Relaxed point defects in LaPd6Y (P4/mmm)

Each is one defect in a periodic cell, named by the atoms that it adds and removes. Nearby atoms may have rearranged, and its site needn't be the most stable one. Unless it was free, the lattice is the bulk crystal's, which may come from another functional.

One interstitial He atom (HeLa8Pd48Y8), relaxed in r2SCAN with the lattice free:
65
Lattice="5.8771 5.8771 8.3259 -11.7541 0 0 0 -23.5083 -16.6517" pbc="T T T"
Pd -7.355 -22.009 -14.579
Pd -4.393 -22.009 -14.579
Pd -10.151 -21.907 -14.579
Pd -1.597 -21.907 -14.579
Y -8.798 -20.554 -12.501
Pd -5.874 -20.567 -12.495
Y -2.95 -20.554 -12.501
Pd 0.003 -20.574 -12.502
Pd -10.247 -16.127 -10.416
Pd -7.387 -16.118 -10.431
Pd -4.361 -16.118 -10.431
Pd -1.5 -16.127 -10.416
La -5.874 -17.631 -8.491
Pd -2.94 -17.631 -8.33
La 0.003 -17.631 -8.341
Pd 2.946 -17.631 -8.33
Y -8.827 -14.677 -8.331
Pd -5.874 -14.697 -8.33
Y -2.921 -14.677 -8.331
Pd 0.003 -14.69 -8.337
La 0.003 -11.754 -8.314
Pd -4.375 -13.235 -6.253
Pd -1.492 -13.249 -6.253
Pd 1.499 -13.249 -6.253
Pd 4.381 -13.235 -6.253
Pd -10.256 -10.258 -6.253
Pd -7.373 -10.272 -6.253
Pd -4.375 -10.272 -6.253
Pd -1.492 -10.258 -6.253
La -5.874 -11.754 -4.166
Pd -2.933 -11.754 -4.17
La 0.003 -11.754 -4.193
Pd 2.94 -11.754 -4.17
Pd -5.874 -8.81 -4.176
Y -2.921 -8.83 -4.175
Pd 0.003 -8.817 -4.17
Y 2.927 -8.83 -4.175
La -5.874 -5.876 -4.015
Pd -4.361 -7.389 -2.075
Pd -1.5 -7.38 -2.09
Pd 1.507 -7.38 -2.09
Pd 4.368 -7.389 -2.075
Pd -10.247 -4.373 -2.09
Pd -7.387 -4.364 -2.075
Pd -4.361 -4.364 -2.075
Pd -1.5 -4.373 -2.09
Pd -2.938 -5.876 -0.011
La 0.003 -5.876 -0.015
Pd 2.944 -5.876 -0.011
Y -8.798 -2.953 -0.006
Y -2.95 -2.953 -0.006
Pd -5.874 -2.94 -0.011
Pd 0.003 -2.933 -0.004
Pd -1.597 -1.6 2.073
Pd 1.604 -1.6 2.073
Pd -4.393 -1.498 2.073
Pd 4.399 -1.498 2.073
He 0.003 0.001 2.073
Pd -2.931 0.001 4.15
Pd 2.937 0.001 4.15
La -5.874 0.001 4.16
Pd -4.361 4.365 6.221
Pd -1.5 4.374 6.236
Pd 1.507 4.374 6.236
Pd 4.368 4.365 6.221
